Relaxed structures from a DFT study of Re on Mo's site at the top of the slip by 1/2[11-1] on (112) in Mo (Im-3m)

They can include metastable forms and reference structures, such as a clean host or a free molecule. Learned potentials proposed many of the starting structures, and made any amorphous part.

A guest at one site (Mo101Re), relaxed in r2SCAN with the slip held:
102
Lattice="0 -8.9119 0 8.1861 4.4559 0 0.6458 -2.228 22.0509" pbc="T T T"
Mo 0.91 -6.684 0.546
Mo 3.638 -6.683 0.546
Mo 0.91 -2.228 0.545
Mo 3.638 -2.228 0.546
Mo 6.367 -2.228 0.546
Mo 6.367 2.228 0.547
Mo 1.819 -4.456 1.833
Mo 4.549 -4.456 1.834
Mo 7.277 -4.456 1.834
Mo 1.819 0 1.832
Mo 4.547 0 1.833
Mo 7.276 0 1.833
Mo 2.729 -6.683 3.122
Mo 2.729 -2.229 3.122
Mo 5.458 -2.23 3.122
Mo 8.185 -2.227 3.122
Mo 5.458 2.229 3.121
Mo 8.185 2.228 3.123
Mo 0.91 -8.912 4.412
Mo 0.909 -4.456 4.411
Mo 3.639 -4.456 4.414
Mo 6.366 -4.456 4.414
Mo 3.641 0 4.402
Mo 6.365 0 4.409
Mo 1.82 -6.683 5.697
Mo 4.547 -6.684 5.699
Mo 1.819 -2.229 5.696
Mo 4.546 -2.228 5.699
Mo 7.278 -2.225 5.701
Mo 7.277 2.225 5.7
Mo 2.729 -4.456 6.976
Mo 5.468 -4.456 6.977
Mo 8.187 -4.456 6.966
Mo 2.726 0 6.963
Mo 5.451 0 6.971
Mo 8.184 0 6.969
Mo 0.912 -6.681 8.255
Mo 3.636 -6.68 8.258
Mo 0.913 -2.231 8.253
Mo 3.636 -2.232 8.258
Mo 6.366 -2.221 8.262
Mo 6.366 2.222 8.263
Re 1.83 -8.911 9.484
Mo 4.561 -4.455 9.539
Mo 4.489 -0.001 9.548
Mo 7.259 0.001 9.534
Mo 1.818 -4.456 9.553
Mo 7.329 -4.457 9.551
Mo 1.546 -6.734 11.015
Mo 4.3 -6.668 11.042
Mo 1.546 -2.178 11.013
Mo 4.297 -2.244 11.044
Mo 7.007 -2.232 11.037
Mo 7.007 2.234 11.039
Mo 2.471 -8.912 12.279
Mo 2.457 -4.457 12.314
Mo 5.193 -4.456 12.322
Mo 7.908 -4.455 12.338
Mo 5.194 0 12.314
Mo 7.938 0 12.304
Mo 0.649 -6.688 13.596
Mo 3.371 -6.685 13.596
Mo 6.104 -6.689 13.609
Mo 0.649 -2.224 13.596
Mo 3.371 -2.227 13.597
Mo 6.104 -2.223 13.609
Mo 1.556 -8.912 14.875
Mo 1.557 -4.456 14.87
Mo 4.284 -4.456 14.875
Mo 7.013 -4.456 14.877
Mo 4.278 0 14.87
Mo 7.016 0 14.871
Mo 2.464 -6.682 16.158
Mo 5.193 -6.685 16.16
Mo 2.465 -2.23 16.158
Mo 5.193 -2.227 16.16
Mo 7.923 -2.227 16.162
Mo 7.923 2.227 16.162
Mo 0.646 -8.912 17.447
Mo 3.375 -8.912 17.45
Mo 0.646 -4.456 17.448
Mo 3.374 -4.456 17.449
Mo 6.103 0 17.447
Mo 6.102 -4.456 17.451
Mo 1.555 -6.684 18.737
Mo 4.283 -6.685 18.738
Mo 7.013 -6.684 18.737
Mo 1.556 -2.227 18.738
Mo 4.284 -2.227 18.737
Mo 7.013 -2.228 18.737
Mo 2.464 -8.912 20.025
Mo 2.464 -4.456 20.025
Mo 5.193 -4.456 20.025
Mo 7.922 -4.456 20.026
Mo 5.195 0 20.025
Mo 7.923 0 20.024
Mo 0.646 -6.684 21.311
Mo 3.375 -6.684 21.311
Mo 6.103 -6.684 21.311
Mo 0.645 -2.228 21.311
Mo 3.375 -2.228 21.311
Mo 6.103 -2.227 21.311

A guest at one site (Mo101Re), relaxed in r2SCAN with the slip held:
102
Lattice="0 -8.9119 0 8.1861 4.4559 0 0.6458 -2.228 22.0509" pbc="T T T"
Mo 0.91 -6.684 0.545
Mo 3.637 -6.684 0.547
Mo 0.91 -2.228 0.546
Mo 3.638 -2.228 0.547
Mo 6.368 -2.228 0.547
Mo 6.367 2.228 0.546
Mo 1.819 -4.456 1.833
Mo 4.549 -4.455 1.833
Mo 7.276 -4.456 1.834
Mo 1.819 0 1.833
Mo 4.549 -0.001 1.833
Mo 7.276 0 1.834
Mo 2.731 -6.684 3.117
Mo 2.728 -2.228 3.123
Mo 5.458 -2.228 3.125
Mo 8.187 -2.228 3.125
Mo 5.456 2.228 3.12
Mo 8.185 2.228 3.122
Mo 0.91 -8.91 4.411
Mo 0.91 -4.458 4.411
Mo 3.637 -4.457 4.411
Mo 6.368 -4.457 4.413
Mo 3.637 0.001 4.411
Mo 6.368 0.001 4.413
Mo 1.818 -6.684 5.701
Mo 4.548 -6.684 5.698
Mo 1.816 -2.228 5.699
Mo 4.548 -2.228 5.7
Mo 7.281 -2.228 5.7
Mo 7.275 2.228 5.693
Mo 2.727 -4.458 6.968
Mo 5.458 -4.456 6.969
Mo 8.187 -4.455 6.972
Mo 2.726 0.002 6.969
Mo 5.459 0 6.969
Mo 8.187 -0.001 6.972
Re 0.922 -6.684 8.232
Mo 3.629 -6.684 8.257
Mo 0.905 -2.228 8.26
Mo 3.632 -2.228 8.257
Mo 6.374 -2.228 8.258
Mo 6.367 2.228 8.26
Mo 1.822 -8.906 9.529
Mo 1.824 -4.462 9.528
Mo 4.541 -4.452 9.535
Mo 7.28 -4.435 9.527
Mo 4.54 -0.003 9.535
Mo 7.28 -0.02 9.529
Mo 1.544 -6.683 11.006
Mo 4.285 -6.684 11.033
Mo 1.563 -2.23 11.038
Mo 4.289 -2.228 11.038
Mo 7 -2.228 11.045
Mo 7.024 2.228 11.025
Mo 2.464 -8.911 12.308
Mo 2.463 -4.457 12.308
Mo 5.194 -4.46 12.317
Mo 7.924 -4.456 12.315
Mo 5.194 0.004 12.317
Mo 7.923 0 12.316
Mo 0.646 -6.684 13.599
Mo 3.37 -6.684 13.597
Mo 6.105 -6.684 13.601
Mo 0.647 -2.228 13.603
Mo 3.377 -2.228 13.605
Mo 6.103 -2.228 13.606
Mo 1.555 -8.912 14.873
Mo 1.555 -4.456 14.874
Mo 4.283 -4.457 14.874
Mo 7.014 -4.456 14.874
Mo 4.283 0.001 14.874
Mo 7.014 0 14.875
Mo 2.465 -6.684 16.16
Mo 5.193 -6.684 16.16
Mo 2.465 -2.228 16.161
Mo 5.194 -2.228 16.163
Mo 7.922 -2.228 16.162
Mo 7.922 2.228 16.162
Mo 0.646 -8.912 17.449
Mo 3.374 -8.911 17.449
Mo 0.646 -4.456 17.449
Mo 3.375 -4.457 17.45
Mo 6.103 -4.456 17.449
Mo 6.103 0 17.45
Mo 1.555 -6.684 18.738
Mo 4.284 -6.684 18.738
Mo 7.013 -6.684 18.738
Mo 1.555 -2.228 18.738
Mo 4.284 -2.228 18.739
Mo 7.013 -2.228 18.738
Mo 2.465 -8.912 20.026
Mo 2.465 -4.456 20.026
Mo 5.194 -4.456 20.026
Mo 7.922 -4.456 20.026
Mo 5.194 0 20.025
Mo 7.922 0 20.026
Mo 0.646 -6.684 21.312
Mo 3.375 -6.684 21.311
Mo 6.103 -6.684 21.312
Mo 0.646 -2.228 21.311
Mo 3.375 -2.228 21.312
Mo 6.103 -2.228 21.312

A guest at one site (Mo101Re), relaxed in r2SCAN with the slip held:
102
Lattice="0 -8.9119 0 8.1861 4.4559 0 0.6458 -2.228 22.0509" pbc="T T T"
Mo 0.909 -6.684 0.547
Mo 3.638 -6.684 0.546
Mo 0.909 -2.228 0.547
Mo 3.638 -2.229 0.546
Mo 6.367 -2.229 0.547
Mo 6.367 2.229 0.547
Mo 1.818 -4.456 1.832
Mo 4.547 -4.456 1.834
Mo 7.278 -4.456 1.838
Mo 1.819 0 1.834
Mo 4.549 0 1.829
Mo 7.275 0 1.832
Mo 2.729 -6.685 3.121
Mo 2.729 -2.227 3.121
Mo 5.456 -2.227 3.121
Mo 8.187 -2.228 3.124
Mo 5.457 2.228 3.122
Mo 8.187 2.228 3.124
Mo 0.916 -8.912 4.417
Mo 0.908 -4.456 4.405
Mo 3.637 -4.456 4.41
Mo 6.364 -4.456 4.415
Mo 3.639 0 4.41
Mo 6.367 0 4.409
Mo 1.822 -6.687 5.697
Mo 4.544 -6.692 5.699
Mo 1.822 -2.225 5.697
Mo 4.544 -2.22 5.699
Mo 7.278 -2.228 5.696
Mo 7.278 2.228 5.696
Mo 2.73 -4.456 6.964
Mo 5.451 -4.456 6.969
Mo 8.188 -4.456 6.966
Re 2.726 0 6.966
Mo 5.455 0 6.966
Mo 8.193 0 6.966
Mo 0.914 -6.691 8.246
Mo 0.914 -2.221 8.247
Mo 3.636 -6.688 8.251
Mo 3.636 -2.225 8.25
Mo 6.365 -2.229 8.253
Mo 6.365 2.229 8.253
Mo 1.816 -8.912 9.529
Mo 1.829 -4.456 9.532
Mo 4.544 -4.456 9.541
Mo 7.278 -4.456 9.535
Mo 4.54 0 9.522
Mo 7.28 0 9.529
Mo 1.553 -6.689 11.031
Mo 4.287 -6.686 11.03
Mo 1.553 -2.223 11.031
Mo 4.287 -2.226 11.03
Mo 7.012 -2.229 11.035
Mo 7.012 2.229 11.035
Mo 2.464 -8.912 12.315
Mo 2.466 -4.456 12.312
Mo 5.194 -4.456 12.32
Mo 7.923 -4.456 12.318
Mo 5.193 0 12.313
Mo 7.922 0 12.314
Mo 0.646 -6.684 13.603
Mo 3.374 -6.684 13.603
Mo 6.103 -6.684 13.604
Mo 0.646 -2.228 13.603
Mo 3.374 -2.228 13.603
Mo 6.103 -2.228 13.604
Mo 1.555 -8.912 14.876
Mo 1.556 -4.456 14.874
Mo 4.284 -4.456 14.875
Mo 7.013 -4.456 14.877
Mo 4.284 0 14.876
Mo 7.012 0 14.875
Mo 2.465 -6.684 16.162
Mo 5.193 -6.684 16.162
Mo 2.465 -2.228 16.162
Mo 5.194 -2.228 16.162
Mo 7.922 -2.228 16.162
Mo 7.922 2.228 16.162
Mo 0.646 -4.456 17.45
Mo 0.646 -8.912 17.45
Mo 3.374 -8.912 17.45
Mo 3.374 -4.456 17.45
Mo 6.103 -4.456 17.45
Mo 6.103 0 17.45
Mo 1.555 -6.684 18.738
Mo 4.284 -6.684 18.739
Mo 7.013 -6.684 18.739
Mo 1.555 -2.228 18.739
Mo 4.284 -2.228 18.739
Mo 7.013 -2.228 18.739
Mo 2.465 -8.912 20.027
Mo 2.465 -4.456 20.026
Mo 5.194 -4.456 20.026
Mo 7.922 -4.456 20.026
Mo 5.194 0 20.026
Mo 7.922 0 20.026
Mo 0.646 -6.684 21.312
Mo 3.375 -6.684 21.311
Mo 6.104 -6.684 21.313
Mo 0.646 -2.228 21.312
Mo 3.374 -2.228 21.312
Mo 6.103 -2.228 21.312

A guest at one site (Mo101Re), relaxed in r2SCAN with the slip held:
102
Lattice="0 -8.9119 0 8.1861 4.4559 0 0.6458 -2.228 22.0509" pbc="T T T"
Re 0.91 -6.684 0.545
Mo 3.635 -6.684 0.544
Mo 0.909 -2.228 0.545
Mo 3.632 -2.228 0.547
Mo 6.37 -2.228 0.545
Mo 6.373 2.228 0.542
Mo 1.816 -4.459 1.83
Mo 4.547 -4.456 1.829
Mo 7.28 -4.45 1.827
Mo 1.816 0.003 1.83
Mo 4.547 0 1.829
Mo 7.28 -0.006 1.827
Mo 2.723 -6.684 3.111
Mo 2.73 -2.228 3.122
Mo 5.457 -2.228 3.118
Mo 8.185 -2.228 3.116
Mo 5.46 2.228 3.113
Mo 8.188 2.228 3.117
Mo 0.909 -8.911 4.405
Mo 0.909 -4.457 4.405
Mo 3.637 -4.455 4.403
Mo 6.368 -4.455 4.404
Mo 3.637 0 4.403
Mo 6.368 -0.001 4.404
Mo 1.819 -6.684 5.69
Mo 4.547 -6.684 5.687
Mo 1.82 -2.228 5.692
Mo 4.549 -2.228 5.693
Mo 7.276 -2.228 5.696
Mo 7.277 2.228 5.691
Mo 2.729 -4.456 6.962
Mo 5.457 -4.457 6.962
Mo 8.186 -4.456 6.963
Mo 2.729 0 6.962
Mo 5.457 0.001 6.962
Mo 8.186 0 6.963
Mo 0.91 -6.684 8.252
Mo 3.638 -6.684 8.251
Mo 0.91 -2.228 8.252
Mo 3.638 -2.228 8.251
Mo 6.367 -2.228 8.251
Mo 6.367 2.228 8.251
Mo 1.819 -8.912 9.533
Mo 1.819 -4.456 9.533
Mo 4.548 -4.456 9.533
Mo 7.276 -4.456 9.533
Mo 4.548 0 9.533
Mo 7.276 0.001 9.532
Mo 1.555 -6.684 11.036
Mo 4.284 -6.684 11.035
Mo 1.555 -2.228 11.036
Mo 4.284 -2.228 11.036
Mo 7.013 -2.228 11.035
Mo 7.013 2.228 11.036
Mo 2.465 -8.912 12.318
Mo 2.465 -4.456 12.318
Mo 5.194 -4.456 12.318
Mo 7.922 -4.456 12.318
Mo 5.193 0 12.318
Mo 7.922 0 12.318
Mo 0.645 -6.684 13.607
Mo 3.375 -6.684 13.606
Mo 6.103 -6.684 13.607
Mo 0.646 -2.228 13.607
Mo 3.375 -2.228 13.606
Mo 6.103 -2.228 13.607
Mo 1.555 -8.912 14.878
Mo 1.555 -4.456 14.878
Mo 4.284 -4.456 14.879
Mo 7.013 -4.456 14.879
Mo 4.284 0 14.878
Mo 7.013 0 14.878
Mo 2.465 -6.684 16.164
Mo 5.194 -6.683 16.165
Mo 2.465 -2.228 16.164
Mo 5.194 -2.229 16.165
Mo 7.922 -2.228 16.165
Mo 7.922 2.228 16.165
Mo 3.375 -8.912 17.449
Mo 0.646 -8.912 17.455
Mo 0.645 -4.456 17.452
Mo 3.374 -4.456 17.453
Mo 6.105 -4.456 17.457
Mo 6.102 0 17.451
Mo 1.556 -6.685 18.741
Mo 4.283 -6.685 18.742
Mo 7.014 -6.684 18.743
Mo 1.556 -2.227 18.741
Mo 4.283 -2.227 18.742
Mo 7.014 -2.228 18.743
Mo 2.465 -8.912 20.03
Mo 2.463 -4.456 20.028
Mo 5.191 -4.456 20.033
Mo 7.928 -4.456 20.035
Mo 5.193 0 20.027
Mo 7.921 0 20.023
Mo 0.649 -6.687 21.313
Mo 3.371 -6.69 21.315
Mo 6.104 -6.684 21.313
Mo 0.649 -2.225 21.313
Mo 3.37 -2.222 21.315
Mo 6.104 -2.228 21.313

A guest at one site (Mo101Re), relaxed in r2SCAN with the slip held:
102
Lattice="0 -8.9119 0 8.1861 4.4559 0 0.6458 -2.228 22.0509" pbc="T T T"
Mo 0.907 -6.681 0.543
Mo 3.637 -6.684 0.542
Mo 0.907 -2.231 0.543
Mo 3.637 -2.228 0.543
Mo 6.371 -2.222 0.541
Mo 6.371 2.222 0.54
Mo 1.814 -4.456 1.822
Mo 4.551 -4.456 1.824
Mo 7.278 -4.456 1.829
Mo 1.82 0 1.834
Mo 4.548 0 1.83
Mo 7.276 0 1.828
Mo 2.728 -6.684 3.115
Mo 2.728 -2.228 3.115
Mo 5.459 -2.227 3.117
Mo 8.186 -2.227 3.117
Mo 5.459 2.227 3.117
Mo 8.186 2.227 3.117
Mo 0.91 -8.912 4.406
Mo 0.909 -4.456 4.404
Mo 3.637 -4.456 4.401
Mo 6.367 -4.456 4.404
Mo 3.64 0 4.407
Mo 6.366 0 4.409
Mo 1.82 -6.684 5.691
Mo 4.547 -6.683 5.691
Mo 1.82 -2.228 5.691
Mo 4.547 -2.228 5.691
Mo 7.276 -2.228 5.692
Mo 7.277 2.228 5.692
Mo 2.728 -4.456 6.963
Mo 5.457 -4.456 6.963
Mo 8.186 -4.456 6.964
Mo 2.729 0 6.963
Mo 5.458 0 6.963
Mo 8.186 0 6.964
Mo 0.91 -6.684 8.252
Mo 3.638 -6.684 8.252
Mo 0.91 -2.228 8.252
Mo 3.638 -2.228 8.252
Mo 6.367 -2.228 8.252
Mo 6.367 2.228 8.252
Mo 1.82 -8.912 9.534
Mo 1.819 -4.456 9.534
Mo 4.547 -4.456 9.534
Mo 7.276 -4.456 9.534
Mo 4.548 0 9.533
Mo 7.277 0 9.533
Mo 1.555 -6.684 11.037
Mo 4.284 -6.684 11.037
Mo 1.555 -2.228 11.037
Mo 4.285 -2.228 11.037
Mo 7.013 -2.228 11.036
Mo 7.012 2.228 11.037
Mo 2.465 -8.912 12.318
Mo 2.465 -4.456 12.318
Mo 5.194 -4.456 12.319
Mo 7.922 -4.456 12.318
Mo 5.194 0 12.319
Mo 7.922 0 12.318
Mo 0.645 -6.684 13.607
Mo 3.374 -6.684 13.607
Mo 6.103 -6.684 13.607
Mo 0.646 -2.228 13.607
Mo 3.375 -2.228 13.608
Mo 6.103 -2.228 13.608
Mo 1.555 -8.912 14.878
Mo 1.555 -4.456 14.878
Mo 4.285 -4.455 14.879
Mo 7.012 -4.456 14.879
Mo 4.284 -0.001 14.879
Mo 7.012 0 14.879
Mo 2.466 -6.684 16.161
Mo 5.192 -6.684 16.164
Mo 2.465 -2.228 16.166
Mo 5.195 -2.228 16.17
Mo 7.923 -2.228 16.167
Mo 7.922 2.228 16.164
Mo 0.646 -8.911 17.453
Mo 3.373 -8.911 17.454
Mo 0.646 -4.457 17.453
Mo 3.373 -4.457 17.454
Mo 6.104 -4.456 17.455
Mo 6.104 0 17.455
Mo 1.556 -6.684 18.743
Mo 4.284 -6.684 18.741
Mo 7.012 -6.684 18.736
Mo 1.554 -2.228 18.742
Mo 4.281 -2.228 18.746
Mo 7.018 -2.228 18.748
Mo 2.461 -8.906 20.03
Mo 2.461 -4.462 20.03
Mo 5.195 -4.456 20.028
Mo 7.925 -4.453 20.027
Mo 5.195 0 20.028
Mo 7.925 -0.003 20.027
Re 0.646 -6.684 21.311
Mo 3.371 -6.684 21.31
Mo 6.109 -6.684 21.308
Mo 0.646 -2.228 21.311
Mo 3.368 -2.228 21.313
Mo 6.107 -2.228 21.311
